Relaxed surfaces of W2Be17 (R-3m)

Miller indices refer to the conventional cell with roughly a = 7.3 Å, c = 10.5 Å. A slab's termination, or an adsorbate's site, needn't be the most stable one. Unless it was free, the lattice is the bulk crystal's, which may come from another functional.

A (0001) slab with Be11 beyond the crystal's formula (Be62W6), relaxed in r2SCAN:
68
Lattice="7.2701 0 0 -3.635 6.2961 0 0 0 26.6777" pbc="T T F"
Be 0 0 7.47
Be 3.635 0.211 8.026
Be 0 2.057 7.993
Be 2 3.042 8.026
Be 5.27 3.042 8.026
Be -1.853 5.267 7.993
Be 1.853 5.267 7.993
Be 1.726 0.996 8.312
Be 5.544 0.996 8.312
Be 3.635 4.303 8.312
Be 0 4.197 8.591
W 3.635 2.099 9.792
Be -1.077 2.285 9.814
Be 1.077 2.285 9.814
Be -2.194 4.221 9.814
Be 2.194 4.221 9.814
Be -1.117 6.086 9.814
Be 1.117 6.086 9.814
W 0 0 10.039
Be 0 4.197 10.818
Be 1.792 1.035 11.465
Be 5.478 1.035 11.465
Be 3.635 4.227 11.465
Be -1.81 3.152 11.571
Be 1.81 3.152 11.571
Be 0 6.288 11.571
Be 0 2.053 11.724
Be -1.857 5.269 11.724
Be 1.857 5.269 11.724
Be 3.635 2.099 12.286
W 0 0 13.3
Be 2.534 0.192 13.339
Be 4.736 0.192 13.339
Be 1.434 2.099 13.339
Be 5.836 2.099 13.339
Be 2.534 4.005 13.339
Be 4.736 4.005 13.339
W 0 4.197 13.378
Be 3.635 2.099 14.392
Be 0 2.144 14.954
Be -1.778 5.224 14.954
Be 1.778 5.224 14.954
Be 1.81 1.045 15.107
Be 5.46 1.045 15.107
Be 3.635 4.206 15.107
Be -1.792 3.163 15.212
Be 1.792 3.163 15.212
Be 0 6.266 15.212
Be 0 0 15.86
W 0 4.197 16.639
Be -1.077 1.912 16.863
Be 1.077 1.912 16.863
W 3.635 2.099 16.886
Be -2.518 4.407 16.863
Be 2.518 4.407 16.863
Be -1.441 6.273 16.863
Be 1.441 6.273 16.863
Be 0 0 18.087
Be -1.726 3.201 18.366
Be 1.726 3.201 18.366
Be 0 6.19 18.366
Be 2 1.155 18.652
Be 5.27 1.155 18.652
Be 0 2.14 18.685
Be 3.635 3.986 18.652
Be -1.782 5.226 18.685
Be 1.782 5.226 18.685
Be 0 4.197 19.207

A (0001) slab with Be9 beyond the crystal's formula (Be60W6), relaxed in r2SCAN:
66
Lattice="7.2701 0 0 -3.635 6.2961 0 0 0 25.5564" pbc="T T F"
Be 1.637 0.945 7.434
Be 5.633 0.945 7.434
Be -1.614 3.265 7.44
Be 1.614 3.265 7.44
Be 3.635 4.406 7.434
Be 0 6.061 7.44
Be 0 2.088 7.894
Be 3.635 2.099 7.906
Be -1.826 5.252 7.894
Be 1.826 5.252 7.894
Be 2.565 0.222 9.248
Be 4.705 0.222 9.248
Be 1.475 2.11 9.248
Be 5.795 2.11 9.248
Be 2.545 3.963 9.248
Be 4.725 3.963 9.248
W 0 0 9.279
W 0 4.197 9.388
Be 3.635 2.099 10.201
Be 0 2.135 10.899
Be -1.786 5.228 10.899
Be 1.786 5.228 10.899
Be 1.831 1.057 11.016
Be 5.439 1.057 11.016
Be 3.635 4.182 11.016
Be -1.783 3.168 11.152
Be 1.783 3.168 11.152
Be 0 6.256 11.152
Be 0 0 11.747
W 0 4.197 12.74
Be 2.211 0 12.778
Be 5.059 0 12.778
Be -1.106 1.915 12.778
Be 1.106 1.915 12.778
W 3.635 2.099 12.816
Be -2.529 4.381 12.778
Be 2.529 4.381 12.778
Be 0 0 13.81
Be 3.635 0.04 14.405
Be 1.853 3.128 14.405
Be 5.418 3.128 14.405
Be 0 2.114 14.54
Be -1.804 5.239 14.54
Be 1.804 5.239 14.54
Be 1.849 1.068 14.657
Be 5.421 1.068 14.657
Be 3.635 4.161 14.657
Be 0 4.197 15.355
W 3.635 2.099 16.169
W 0 0 16.278
Be -1.09 2.333 16.308
Be 1.09 2.333 16.308
Be -2.16 4.186 16.308
Be 2.16 4.186 16.308
Be -1.07 6.074 16.308
Be 1.07 6.074 16.308
Be 1.809 1.044 17.662
Be 5.461 1.044 17.662
Be 0 4.197 17.651
Be 3.635 4.208 17.662
Be 3.635 0.235 18.116
Be 0 1.89 18.123
Be 2.021 3.031 18.116
Be 5.249 3.031 18.116
Be -1.998 5.351 18.123
Be 1.998 5.351 18.123

A (0001) slab with Be8 beyond the crystal's formula (Be59W6), relaxed in r2SCAN:
65
Lattice="7.2701 0 0 -3.635 6.2961 0 0 0 25.4262" pbc="T T F"
Be -1.202 2.156 7.339
Be 1.202 2.156 7.339
Be -2.369 4.177 7.339
Be 2.369 4.177 7.339
Be -1.167 6.259 7.339
Be 1.167 6.259 7.339
Be 0 0 7.815
W 0 4.197 7.865
Be 3.635 2.099 8.178
Be 1.856 1.072 9.103
Be 5.414 1.072 9.103
Be 3.635 4.153 9.103
Be 0 2.147 9.158
Be -1.776 5.223 9.158
Be 1.776 5.223 9.158
Be -1.793 3.162 9.31
Be 1.793 3.162 9.31
Be 0 6.268 9.31
Be 0 0 9.957
Be 2.201 0.006 10.942
Be 5.069 0.006 10.942
Be 1.106 1.903 10.942
Be 6.164 1.903 10.942
W 0 4.197 10.939
Be 2.54 4.387 10.942
Be 4.73 4.387 10.942
W 3.635 2.099 10.957
Be 0 0 12.014
Be 3.635 0.045 12.584
Be 1.857 3.125 12.584
Be 5.413 3.125 12.584
Be 0 2.099 12.713
Be -1.818 5.247 12.713
Be 1.818 5.247 12.713
Be 1.857 1.072 12.842
Be 5.413 1.072 12.842
Be 3.635 4.152 12.842
Be 0 4.197 13.412
W 0 0 14.487
W 3.635 2.099 14.469
Be -1.106 2.294 14.484
Be 1.106 2.294 14.484
Be -2.201 4.191 14.484
Be 2.201 4.191 14.484
Be -1.095 6.107 14.484
Be 1.095 6.107 14.484
Be 0 4.197 15.469
Be 1.793 1.035 16.116
Be 5.477 1.035 16.116
Be 3.635 4.226 16.116
Be 3.635 0.045 16.323
Be 0 2.051 16.268
Be 1.856 3.126 16.323
Be 5.414 3.126 16.323
Be -1.859 5.271 16.268
Be 1.859 5.271 16.268
Be 3.635 2.099 17.249
W 0 0 17.561
Be 0 4.197 17.612
Be 2.369 0.021 18.087
Be 4.901 0.021 18.087
Be 1.202 2.041 18.087
Be 6.068 2.041 18.087
Be 2.468 4.234 18.087
Be 4.802 4.234 18.087
